Relaxed crystal structures

Hg7In5 (C2/m), relaxed in r2SCAN:
{"group": "C2/m", "cell": {"a": 14.791, "b": 3.599, "c": 12.062, "beta": 101.81}, "sites": [["Hg", "2a", 0, 0, 0], ["Hg", "4i", 0.1681, 0, 0.5016], ["Hg", "4i", 0.2497, 0, 0.752], ["Hg", "4i", 0.4164, 0, 0.2525], ["In", "2d", 0, 0.5, 0.5], ["In", "4i", 0.0842, 0, 0.2511], ["In", "4i", 0.3372, 0, 0.0035]]}

TmPd15In4 (P4/mmm), relaxed in r2SCAN:
{"group": "P4/mmm", "cell": {"a": 4.019, "c": 20.017}, "sites": [["Tm", "1a", 0, 0, 0], ["Pd", "1c", 0.5, 0.5, 0], ["Pd", "2e", 0, 0.5, 0.5], ["Pd", "2h", 0.5, 0.5, 0.2015], ["Pd", "2h", 0.5, 0.5, 0.4008], ["Pd", "4i", 0, 0.5, 0.1027], ["Pd", "4i", 0, 0.5, 0.3015], ["In", "2g", 0, 0, 0.2031], ["In", "2g", 0, 0, 0.4008]]}

Cd7In5 (C2/m), relaxed in r2SCAN:
{"group": "C2/m", "cell": {"a": 8.555, "b": 5.754, "c": 12.527, "beta": 106.85}, "sites": [["Cd", "2a", 0, 0, 0], ["Cd", "4i", 0.0859, 0, 0.7241], ["Cd", "4i", 0.1659, 0, 0.4982], ["Cd", "4i", 0.4245, 0, 0.7325], ["In", "2d", 0, 0.5, 0.5], ["In", "4i", 0.2293, 0, 0.2347], ["In", "4i", 0.3199, 0, 0.9591]]}

TbNi9In2 (P4/mbm), relaxed in r2SCAN:
{"group": "P4/mbm", "cell": {"a": 8.139, "c": 4.844}, "sites": [["Tb", "2a", 0, 0, 0], ["Ni", "2c", 0, 0.5, 0.5], ["Ni", "8j", 0.0646, 0.2066, 0.5], ["Ni", "8k", 0.1762, 0.6762, 0.2522], ["In", "4g", 0.3753, 0.8753, 0]]}
